Relaxed point defects in NaCuMgTe2 (P3m1)

Each is one defect in a periodic cell, named by the atoms that it adds and removes. Nearby atoms may have rearranged, and its site needn't be the most stable one. Unless it was free, the lattice is the bulk crystal's, which may come from another functional.

One interstitial H atom (Cu10HMg10Na10Te20, charge +1), loosely relaxed in r2SCAN:
51
Lattice="-6.6543 -3.8419 -8.0062 -11.0905 3.8419 0 4.4362 7.6837 -8.0062" pbc="T T T"
Te -4.486 2.52 -14.147
Te -11.15 6.348 -14.123
Te -6.698 6.355 -13.942
Mg -0.126 5.046 -13.064
Mg -4.429 5.029 -12.952
Mg -13.376 5.096 -12.964
Mg -8.982 5.057 -12.926
Cu -6.65 6.403 -11.149
Cu -2.316 6.479 -10.369
Cu -13.309 2.532 -10.305
Cu -8.928 2.547 -10.348
Cu -4.463 2.566 -10.335
H 1.373 5.874 -10.312
Cu -11.059 6.288 -10.321
Te -6.671 1.276 -10.175
Te -0.213 4.995 -10.238
Te -13.324 5.113 -10.156
Te -8.806 5.115 -10.161
Te -4.473 5.132 -10.176
Te -6.665 8.892 -10.151
Te -11.108 1.214 -10.108
Na -11.073 3.818 -8.153
Na -13.331 -0.026 -8.094
Na -8.888 0.016 -8.135
Na -4.492 -0.003 -8.131
Na -6.676 3.853 -8.123
Na -8.816 7.611 -8.133
Na -4.466 7.65 -8.142
Na -0.048 7.701 -8.094
Na -2.369 3.77 -8.031
Te -6.725 -1.297 -6.117
Te -0.017 2.546 -6.121
Te -8.896 2.56 -6.09
Te -6.695 6.379 -6.057
Te -2.266 6.365 -6.088
Te -4.51 2.55 -5.909
Te -13.334 2.556 -5.844
Mg -0.034 5.103 -4.954
Mg -6.765 1.218 -4.884
Mg -11.017 1.251 -4.91
Mg -2.201 1.376 -4.894
Mg -8.91 5.114 -4.918
Mg -4.484 5.181 -4.872
Cu -12.857 2.816 -3.16
Cu -4.437 2.565 -3.134
Cu -8.901 2.521 -2.34
Cu -0.045 2.534 -2.311
Te -6.617 1.324 -2.121
Te -2.296 1.296 -2.124
Te -8.894 5.105 -2.134
Na -11.159 3.795 -0.19

One interstitial H atom (Cu10HMg10Na10Te20, charge -1), relaxed in r2SCAN:
51
Lattice="-6.6543 -3.8419 -8.0062 -11.0905 3.8419 0 4.4362 7.6837 -8.0062" pbc="T T T"
Te -10.957 6.33 -14.44
Te -6.468 6.315 -14.031
Mg -8.806 5.142 -13.098
Mg -3.919 4.821 -13.007
Mg -0.488 4.825 -13.011
Mg -13.296 5.717 -13.009
H -2.19 3.848 -12.613
Cu -13.296 2.561 -10.455
Cu -6.661 6.39 -10.486
Te -11.072 1.279 -10.268
Te -6.625 1.295 -10.305
Cu -8.853 2.554 -10.331
Te -13.291 5.12 -10.26
Te -8.885 5.117 -10.291
Te -4.431 5.124 -10.256
Te 0.014 5.13 -10.262
Cu -2.211 6.394 -10.272
Cu 2.228 6.408 -10.339
Te -6.64 8.958 -10.285
Cu -4.415 2.567 -10.243
Cu -11.092 6.417 -10.248
Na -13.187 0.026 -8.197
Na -8.945 -0.002 -8.236
Na -4.328 -0.022 -8.238
Na -11.194 3.788 -8.17
Na -6.686 3.944 -8.183
Na -2.206 3.857 -8.232
Na -8.808 7.604 -8.25
Na -4.499 7.603 -8.237
Na -0.024 7.772 -8.243
Te -6.648 -1.176 -6.451
Te 2.121 6.336 -6.449
Te -0.033 2.518 -6.193
Te -8.907 2.601 -6.189
Te -4.451 2.599 -6.188
Te -2.223 6.394 -6.18
Te -13.448 2.449 -6.056
Te -6.672 6.565 -6.026
Mg -11.126 1.248 -5.069
Mg -2.252 1.211 -5.078
Mg -6.675 1.274 -5.123
Mg 0.009 5.105 -5.095
Mg -4.476 5.176 -5.063
Mg -8.862 5.166 -5.048
Cu -4.431 2.555 -2.399
Te -6.642 1.273 -2.326
Te -2.198 1.294 -2.289
Cu -8.863 2.555 -2.262
Cu 0.023 2.575 -2.27
Te -8.849 5.115 -2.265
Na -11.084 3.823 -0.309

One interstitial H atom (Cu10HMg10Na10Te20, atomic moments summing to 0.6 μB), relaxed in r2SCAN:
51
Lattice="-6.6543 -3.8419 -8.0062 -11.0905 3.8419 0 4.4362 7.6837 -8.0062" pbc="T T T"
Te -4.467 2.536 -14.105
Te -11.142 6.415 -14.057
Te -6.695 6.359 -13.97
Mg -13.351 5.1 -12.938
Mg -8.98 5.066 -12.933
Mg -4.428 5.057 -12.925
Mg -0.063 5.091 -12.776
Cu -6.722 6.412 -11.188
H 1.539 5.953 -10.465
Cu -8.944 2.567 -10.358
Cu -2.424 6.428 -10.361
Cu -13.321 2.471 -10.305
Cu -4.474 2.584 -10.341
Cu -11.183 6.237 -10.31
Te -6.683 1.306 -10.169
Te -8.887 5.137 -10.172
Te -4.617 5.138 -10.165
Te -6.555 8.9 -10.188
Te -11.108 1.203 -10.112
Te -13.414 5.021 -10.139
Te -0.401 4.905 -10.035
Na 0.087 7.524 -8.281
Na -8.917 7.793 -8.326
Na -11.108 3.822 -8.159
Na -13.342 -0.041 -8.095
Na -8.865 0.004 -8.129
Na -4.505 -0.048 -8.108
Na -2.462 3.738 -8.057
Na -6.735 3.877 -8.144
Na -4.421 7.674 -8.141
Te -8.874 2.564 -6.1
Te -0.005 2.56 -6.13
Te -6.698 6.401 -6.091
Te -2.268 6.371 -6.077
Te -6.674 -1.313 -6.049
Te -4.503 2.546 -5.882
Te -13.332 2.566 -5.866
Mg -0.034 5.105 -4.953
Mg -6.761 1.21 -4.864
Mg -11.021 1.267 -4.933
Mg -2.16 1.369 -4.891
Mg -8.905 5.13 -4.933
Mg -4.499 5.194 -4.881
Cu -12.813 2.826 -3.185
Cu -4.382 2.548 -3.117
Cu -8.787 2.495 -2.342
Cu 0.016 2.588 -2.293
Te -6.544 1.278 -2.111
Te -2.205 1.356 -2.133
Te -8.89 5.069 -2.144
Na -11.148 3.77 -0.204
